Relaxed structures: R-3m CaCN2(11-20) on I-42d ZnGeP2(101)

2 cells of CaCN2(11-20) on 2 of ZnGeP2(101), with [1-10-1] along [010]; the film is strained by +3.6% and +0.0% in the plane and −0.6% along its normal. The learned potential PET-MAD placed the film on the substrate, for up to three pairs of terminations. DFT then relaxed up to 6 Å on each side of the interface, with the rest of the substrate held and the rest of the film rigid, and the same atoms of each slab alone.

The interface (20 C, 20 Ca, 20 Ge, 40 N, 40 P and 20 Zn atoms), relaxed in r2SCAN+rVV10:
160
Lattice="5.4322 0 0 0 11.9834 0 0 0 56" pbc="T T F"
P 2.007 6.754 7.161
Zn 2.531 9.034 7.888
P 1.406 11.154 7.937
Zn 4.591 2.889 8.047
P 3.673 5.382 8.078
Ge 2.895 1.027 8.576
Ge 0.174 6.795 8.738
P 1.255 2.698 9.288
P 4.349 8.726 9.282
Ge 0.152 10.628 9.858
Ge 2.549 4.549 9.997
P 4.056 0.311 10.518
P 1.301 6.333 10.694
Zn 2.799 8.162 11.088
Zn 5.399 2.097 11.169
P 4.012 3.922 11.729
P 1.373 9.944 11.749
Zn 5.36 5.715 12.427
Zn 2.731 11.73 12.359
P 1.358 1.569 12.99
P 4.074 7.561 12.99
Ge 2.716 3.365 13.575
Ge 0 9.356 13.575
P 1.381 5.17 14.18
P 4.097 11.162 14.18
Ge 0 0.984 14.786
Ge 2.716 6.976 14.786
P 4.074 2.78 15.37
P 1.358 8.772 15.37
Zn 0 4.596 15.996
Zn 2.716 10.588 15.996
P 1.335 0.41 16.601
P 4.051 6.402 16.601
Zn 2.716 2.216 17.207
Zn 0 8.207 17.207
P 1.358 4.032 17.832
P 4.074 10.024 17.832
Ge 2.716 5.827 18.417
Ge 0 11.819 18.417
P 4.097 1.641 19.022
P 1.381 7.633 19.022
Ge 0 3.447 19.628
Ge 2.716 9.439 19.628
P 4.074 5.242 20.212
P 1.358 11.234 20.212
Zn 2.716 1.067 20.838
Zn 0 7.058 20.838
P 1.335 2.873 21.443
P 4.051 8.864 21.443
Zn 2.716 4.678 22.049
Zn 0 10.67 22.049
P 4.074 0.503 22.674
P 1.358 6.494 22.674
Ge 0 2.298 23.259
Ge 2.716 8.29 23.259
P 4.097 4.104 23.864
P 1.381 10.095 23.864
Ge 0 5.909 24.47
Ge 2.716 11.901 24.47
P 1.358 1.713 25.055
P 4.074 7.705 25.055
Zn 2.626 3.582 25.604
Zn 5.43 9.53 25.664
P 4.082 11.326 26.303
P 1.284 5.357 26.357
Zn 2.732 7.157 26.892
Zn 0.065 1.123 26.953
P 4.005 2.957 27.342
P 1.353 8.949 27.467
Ge 5.252 4.738 28.104
Ge 2.805 10.63 28.134
P 1.513 0.464 28.786
P 4.013 6.621 28.8
Ge 2.796 2.366 29.204
Ge 0.236 8.235 29.396
P 0.88 3.739 29.994
P 4.101 10.007 30.01
Zn 2.18 6.941 30.446
Zn 5.318 0.09 30.455
P 4.642 2.435 30.751
N 2.743 6.287 32.245
Ca 2.703 3.775 32.511
C 3.862 6.77 32.542
N 0.452 11.857 32.453
C 1.409 0.65 32.62
Ca 5.372 9.58 32.577
N 2.314 1.436 32.778
N 4.926 7.244 32.846
Ca 4.177 0.788 34.163
N 1.634 9.184 34.235
N 4.337 3.319 34.269
C 0.032 3.802 34.286
N 1.161 4.285 34.3
Ca 1.342 6.727 34.273
C 2.735 9.73 34.263
N 3.837 10.273 34.29
N 0.32 0.293 36.026
N 3.006 6.271 36.031
C 1.456 0.77 36.055
N 2.588 1.248 36.083
Ca 2.778 3.751 36.077
C 4.127 6.776 36.087
N 5.247 7.279 36.141
Ca 0.069 9.781 36.079
Ca 4.16 0.79 37.876
N 4.372 3.345 37.878
C 0.09 3.782 37.876
N 1.237 4.224 37.877
Ca 1.444 6.781 37.876
N 1.655 9.336 37.878
C 2.806 9.774 37.876
N 3.954 10.216 37.877
N 0.297 0.349 39.7
C 1.448 0.786 39.698
N 2.595 1.228 39.699
Ca 2.802 3.785 39.698
N 3.013 6.34 39.7
C 4.164 6.778 39.698
N 5.312 7.22 39.699
Ca 0.086 9.777 39.698
Ca 4.16 0.79 41.52
N 4.372 3.345 41.522
C 0.09 3.782 41.52
N 1.237 4.224 41.521
Ca 1.444 6.781 41.52
N 1.655 9.336 41.522
C 2.806 9.774 41.52
N 3.954 10.216 41.521
N 0.297 0.349 43.344
C 1.448 0.786 43.342
N 2.595 1.228 43.343
Ca 2.802 3.785 43.342
N 3.013 6.34 43.344
C 4.164 6.778 43.342
N 5.312 7.22 43.343
Ca 0.086 9.777 43.342
Ca 4.164 0.793 45.135
Ca 1.448 6.785 45.135
N 4.395 3.294 45.178
C 0.09 3.787 45.184
N 1.217 4.279 45.185
N 1.679 9.286 45.178
C 2.806 9.778 45.184
N 3.933 10.271 45.185
N 0.345 0.269 46.962
C 1.451 0.795 46.956
N 2.557 1.321 46.97
N 3.061 6.26 46.962
C 4.167 6.787 46.956
N 5.273 7.312 46.97
Ca 2.81 3.792 47.101
Ca 0.094 9.783 47.101
Ca 4.172 0.799 48.616
Ca 1.456 6.791 48.616
N 4.527 3.094 48.734
N 1.113 4.495 48.749
N 1.811 9.085 48.734
N 3.829 10.487 48.749
C 0.105 3.793 48.759
C 2.821 9.785 48.759

The strained slab of R-3m CaCN2(11-20) alone (20 C, 20 Ca and 40 N atoms), relaxed in r2SCAN+rVV10:
80
Lattice="5.4322 0 0 0 11.9834 0 0 0 30.24" pbc="T T F"
N 0.405 0.075 7.047
C 1.407 0.788 7.037
N 2.407 1.502 7.043
N 3.121 6.067 7.047
C 4.122 6.78 7.037
N 5.123 7.493 7.043
Ca 2.765 3.784 7.134
Ca 0.049 9.775 7.134
Ca 4.121 0.787 8.664
Ca 1.405 6.778 8.664
N 4.37 3.259 8.78
C 0.047 3.782 8.781
N 1.157 4.305 8.776
N 1.653 9.251 8.78
C 2.763 9.774 8.781
N 3.873 10.297 8.776
N 0.273 0.292 10.571
C 1.401 0.786 10.569
N 2.53 1.279 10.568
Ca 2.761 3.781 10.603
N 2.989 6.284 10.571
C 4.117 6.777 10.569
N 5.246 7.271 10.568
Ca 0.045 9.773 10.603
Ca 4.115 0.784 12.386
N 4.326 3.339 12.388
C 0.044 3.777 12.386
N 1.192 4.219 12.387
Ca 1.399 6.776 12.386
N 1.61 9.331 12.388
C 2.76 9.768 12.386
N 3.908 10.211 12.387
N 0.252 0.344 14.21
C 1.402 0.781 14.208
N 2.55 1.223 14.209
Ca 2.757 3.78 14.208
N 2.968 6.335 14.21
C 4.118 6.773 14.208
N 5.266 7.215 14.209
Ca 0.041 9.772 14.208
Ca 4.115 0.784 16.03
N 4.326 3.339 16.032
C 0.044 3.777 16.03
N 1.192 4.219 16.031
Ca 1.399 6.776 16.03
N 1.61 9.331 16.032
C 2.76 9.768 16.03
N 3.908 10.211 16.031
N 0.252 0.344 17.854
C 1.402 0.781 17.852
N 2.55 1.223 17.853
Ca 2.757 3.78 17.852
N 2.968 6.335 17.854
C 4.118 6.773 17.852
N 5.266 7.215 17.853
Ca 0.041 9.772 17.852
Ca 4.119 0.788 19.645
Ca 1.403 6.78 19.645
N 4.35 3.289 19.688
C 0.045 3.781 19.694
N 1.172 4.274 19.695
N 1.634 9.281 19.688
C 2.761 9.773 19.694
N 3.888 10.266 19.695
N 0.3 0.264 21.472
C 1.406 0.79 21.466
N 2.511 1.316 21.48
N 3.016 6.255 21.472
C 4.122 6.782 21.466
N 5.227 7.307 21.48
Ca 2.765 3.787 21.611
Ca 0.049 9.778 21.611
Ca 4.127 0.794 23.126
Ca 1.411 6.786 23.126
N 4.482 3.089 23.244
N 1.766 9.08 23.244
C 0.06 3.788 23.269
N 1.068 4.49 23.259
C 2.776 9.78 23.269
N 3.784 10.482 23.259

The interface (20 C, 20 Ca, 20 Ge, 40 N, 40 P and 20 Zn atoms), relaxed in r2SCAN+rVV10:
160
Lattice="5.4322 0 0 0 11.9834 0 0 0 56" pbc="T T F"
P 1.011 7.605 6.867
Zn 2.644 6.194 7.314
Zn 2.305 9.184 8.024
P 1.198 11.241 8.197
P 4.215 4.929 8.269
Ge 0.012 6.86 8.836
Ge 2.424 0.824 9.317
P 1.332 2.78 9.272
P 4.071 8.677 9.473
Ge 5.394 10.492 10.046
Ge 2.743 4.485 10.058
P 4.113 0.335 10.74
P 1.361 6.287 10.673
Zn 0.044 2.201 11.237
Zn 2.695 8.111 11.297
P 4.055 3.945 11.903
P 1.313 9.929 11.884
Zn 0.005 5.746 12.49
Zn 2.692 11.718 12.537
P 1.358 1.569 13.125
P 4.074 7.561 13.125
Ge 2.716 3.365 13.71
Ge 0 9.356 13.71
P 1.381 5.17 14.315
P 4.097 11.162 14.315
Ge 0 0.984 14.92
Ge 2.716 6.976 14.92
P 4.074 2.78 15.505
P 1.358 8.772 15.505
Zn 0 4.596 16.131
Zn 2.716 10.588 16.131
P 1.335 0.41 16.736
P 4.051 6.402 16.736
Zn 2.716 2.216 17.341
Zn 0 8.207 17.341
P 1.358 4.032 17.967
P 4.074 10.024 17.967
Ge 2.716 5.827 18.552
Ge 0 11.819 18.552
P 4.097 1.641 19.157
P 1.381 7.633 19.157
Ge 0 3.447 19.762
Ge 2.716 9.439 19.762
P 4.074 5.242 20.347
P 1.358 11.234 20.347
Zn 2.716 1.067 20.973
Zn 0 7.058 20.973
P 1.335 2.873 21.578
P 4.051 8.864 21.578
Zn 2.716 4.678 22.183
Zn 0 10.67 22.183
P 4.074 0.503 22.809
P 1.358 6.494 22.809
Ge 0 2.298 23.394
Ge 2.716 8.29 23.394
P 4.097 4.104 23.999
P 1.381 10.095 23.999
Ge 0 5.909 24.604
Ge 2.716 11.901 24.604
P 1.358 1.713 25.189
P 4.074 7.705 25.189
Zn 2.709 3.534 25.807
Zn 5.404 9.541 25.775
P 1.334 5.341 26.415
P 4.057 11.348 26.43
Zn 0.001 1.181 27.053
Zn 2.756 7.091 27.084
P 4.047 2.985 27.629
P 1.441 8.981 27.568
Ge 0.009 4.763 28.233
Ge 2.708 10.822 28.258
P 1.349 0.592 28.898
Ge 5.162 8.486 28.94
P 4.087 6.517 29.066
Ge 2.731 2.414 29.483
P 1.443 4.365 29.997
P 3.914 9.999 30.088
Zn 5.303 11.869 30.602
P 3.954 1.716 31.316
Zn 5.058 3.774 31.32
N 0.878 11.26 32.478
N 3.995 4.941 32.62
Ca 4.091 7.388 32.683
Ca 1.479 1.524 32.855
C 2.892 4.426 32.912
C 0.035 10.434 32.863
N 1.837 3.916 33.206
N 4.637 9.616 33.212
N 2.418 7.84 34.343
C 1.295 7.342 34.439
Ca 2.661 10.369 34.425
N 0.177 6.846 34.527
C 4.058 1.37 34.613
N 5.159 1.915 34.574
Ca 5.405 4.386 34.614
N 2.954 0.828 34.651
N 3.734 4.885 36.323
Ca 3.963 7.384 36.313
C 5.305 10.329 36.32
N 1.01 10.797 36.264
Ca 1.261 1.332 36.368
C 2.62 4.367 36.392
N 4.169 9.861 36.377
N 1.508 3.853 36.46
N 2.788 0.901 38.154
C 3.938 1.339 38.152
N 5.086 1.781 38.153
Ca 5.293 4.338 38.152
N 0.071 6.893 38.154
C 1.222 7.331 38.152
N 2.37 7.773 38.153
Ca 2.576 10.33 38.152
Ca 1.219 1.342 39.974
N 1.43 3.897 39.976
C 2.58 4.335 39.974
N 3.728 4.777 39.975
Ca 3.935 7.334 39.974
N 4.146 9.889 39.976
C 5.296 10.326 39.974
N 1.012 10.768 39.975
N 2.788 0.901 41.799
C 3.938 1.339 41.796
N 5.086 1.781 41.797
Ca 5.293 4.338 41.796
N 0.071 6.893 41.799
C 1.222 7.331 41.796
N 2.37 7.773 41.797
Ca 2.576 10.33 41.796
Ca 1.219 1.342 43.619
N 1.43 3.897 43.621
C 2.58 4.335 43.618
N 3.728 4.777 43.619
Ca 3.935 7.334 43.619
N 4.146 9.889 43.621
C 5.296 10.326 43.618
N 1.012 10.768 43.619
Ca 5.296 4.342 45.411
Ca 2.58 10.334 45.411
N 2.812 0.851 45.455
C 3.939 1.343 45.46
N 5.065 1.836 45.461
N 0.095 6.843 45.455
C 1.222 7.335 45.46
N 2.349 7.828 45.461
N 1.477 3.817 47.239
C 2.583 4.344 47.233
N 3.689 4.869 47.246
N 4.193 9.809 47.239
C 5.299 10.335 47.233
N 0.973 10.861 47.246
Ca 1.226 1.349 47.377
Ca 3.942 7.34 47.377
Ca 5.304 4.348 48.892
Ca 2.588 10.34 48.892
N 2.943 0.651 49.01
C 3.953 1.35 49.035
N 4.961 2.052 49.025
N 0.227 6.642 49.01
C 1.237 7.342 49.035
N 2.245 8.044 49.025
